Relaxed structures: I4/mmm Y2BiO2(103) on P-4m2 InGaP2(100) [zincblende (110)]

2 cells of Y2BiO2(103) on 3 of InGaP2(100), with [010] along [010]; the film is strained by +3.4% and −3.2% in the plane and +0.1% along its normal. The learned potential PET-MAD placed the film on the substrate, for up to three pairs of terminations. DFT then relaxed up to 6 Å on each side of the interface, with the rest of the substrate held and the rest of the film rigid, and the same atoms of each slab alone.

The strained slab of I4/mmm Y2BiO2(103) alone (8 Bi, 16 O and 16 Y atoms), relaxed in r2SCAN+rVV10:
40
Lattice="3.9847 0 0 0 17.1277 0 0 0 24" pbc="T T F"
O 2.707 2.829 6.829
O 0.715 11.392 6.83
Y 0.715 2.041 7.468
Y 2.708 10.604 7.469
Y 2.707 4.847 7.7
Bi 0.712 7.794 7.715
Y 0.715 13.41 7.7
Bi 2.707 16.359 7.716
O 0.715 4.046 8.281
O 2.707 12.611 8.281
O 2.707 5.144 9.835
O 0.715 13.708 9.835
Y 0.715 4.342 10.515
Y 2.707 12.906 10.515
Bi 2.707 1.578 10.607
Y 2.707 7.233 10.585
Bi 0.714 10.142 10.608
Y 0.715 15.797 10.585
O 0.715 6.397 11.254
O 2.707 14.961 11.254
O 2.707 7.548 12.765
O 0.715 16.112 12.765
Bi 2.705 3.831 13.401
Y 0.714 6.723 13.42
Bi 0.713 12.395 13.401
Y 2.707 15.287 13.42
Y 0.715 1.06 13.454
Y 2.707 9.624 13.454
O 2.707 0.26 14.136
O 0.715 8.824 14.136
O 0.714 1.314 15.7
O 2.706 9.877 15.7
Y 2.706 0.517 16.273
Bi 2.7 6.116 16.272
Y 0.714 9.081 16.273
Bi 0.708 14.68 16.272
Y 0.714 3.324 16.521
Y 2.707 11.887 16.521
O 2.707 2.525 17.157
O 0.715 11.089 17.157

The interface (8 Bi, 18 Ga, 18 In, 16 O, 36 P and 16 Y atoms), relaxed in r2SCAN+rVV10:
112
Lattice="3.9847 0 0 0 17.1277 0 0 0 48" pbc="T T F"
P 1.987 3.951 6.937
P 1.987 9.66 6.937
P 1.987 15.37 6.937
In 3.978 5.305 7.504
In 3.978 11.014 7.504
In 3.978 16.724 7.504
Ga 1.994 2.845 9.047
Ga 1.994 8.554 9.047
Ga 1.994 14.263 9.047
P 0.001 1.534 9.077
P 0.001 7.243 9.077
P 0.001 12.952 9.077
P 1.992 4.134 11.077
In 0.001 5.697 11.109
P 1.992 9.843 11.077
In 0.001 11.406 11.109
P 1.992 15.552 11.077
In 0.001 17.115 11.109
P 0 1.548 13.078
Ga 1.992 2.855 13.078
P 0 7.257 13.078
Ga 1.992 8.564 13.078
P 0 12.967 13.078
Ga 1.992 14.273 13.078
In 0 0 15.07
P 1.992 4.161 15.07
In 0 5.709 15.07
P 1.992 9.87 15.07
In 0 11.419 15.07
P 1.992 15.579 15.07
P 0 1.548 17.062
Ga 1.992 2.855 17.062
P 0 7.257 17.062
Ga 1.992 8.564 17.062
P 0 12.967 17.062
Ga 1.992 14.273 17.062
In 0 0 19.055
P 1.992 4.161 19.055
In 0 5.709 19.055
P 1.992 9.87 19.055
In 0 11.419 19.055
P 1.992 15.579 19.055
P 0 1.548 21.047
Ga 1.992 2.855 21.047
P 0 7.257 21.047
Ga 1.992 8.564 21.047
P 0 12.967 21.047
Ga 1.992 14.273 21.047
In 0 0 23.039
P 1.992 4.161 23.039
In 0 5.709 23.039
P 1.992 9.87 23.039
In 0 11.419 23.039
P 1.992 15.579 23.039
P 3.964 1.615 24.946
Ga 1.975 2.869 24.993
Ga 1.989 14.17 24.971
P 0.005 7.311 25.057
Ga 1.986 8.637 25.126
P 3.974 12.856 25.122
In 0.007 0.01 26.841
P 1.983 15.669 26.772
P 2.04 4.147 26.961
In 0.021 5.673 26.97
P 1.898 9.841 27.297
In 3.908 11.492 27.334
Ga 2.413 2.611 28.721
Ga 1.832 14.651 28.835
P 0.392 1.368 28.886
Ga 1.748 8.15 29.068
P 3.761 13.345 29.13
P 3.736 6.828 29.181
O 2.586 3.157 30.633
O 1.178 11.369 30.899
Bi 2.231 16.438 31.273
Y 3.154 10.734 31.381
Y 0.612 2.285 31.452
Y 2.735 5.229 31.505
Y 1.084 13.39 31.692
Bi 1.16 8.213 31.948
O 0.722 4.379 32.101
O 3.075 12.655 32.393
O 2.822 5.432 33.695
O 1.003 13.903 33.864
Y 0.827 4.6 34.337
Y 3.005 13.104 34.533
Y 0.973 15.983 34.535
Bi 2.839 1.876 34.584
Y 2.9 7.453 34.581
Bi 0.975 10.321 34.593
O 0.898 6.601 35.213
O 2.961 15.224 35.192
O 2.927 7.752 36.738
O 0.934 16.316 36.738
Y 0.935 1.263 37.427
Bi 2.925 4.035 37.374
Y 0.934 6.927 37.392
Y 2.927 9.827 37.427
Bi 0.933 12.598 37.374
Y 2.926 15.491 37.392
O 2.927 0.463 38.109
O 0.935 9.027 38.109
O 0.934 1.517 39.672
O 2.926 10.081 39.672
Y 2.926 0.721 40.246
Bi 2.92 6.319 40.245
Y 0.934 9.285 40.246
Bi 0.928 14.883 40.245
Y 0.934 3.527 40.494
Y 2.926 12.091 40.494
O 2.927 2.728 41.13
O 0.935 11.292 41.13
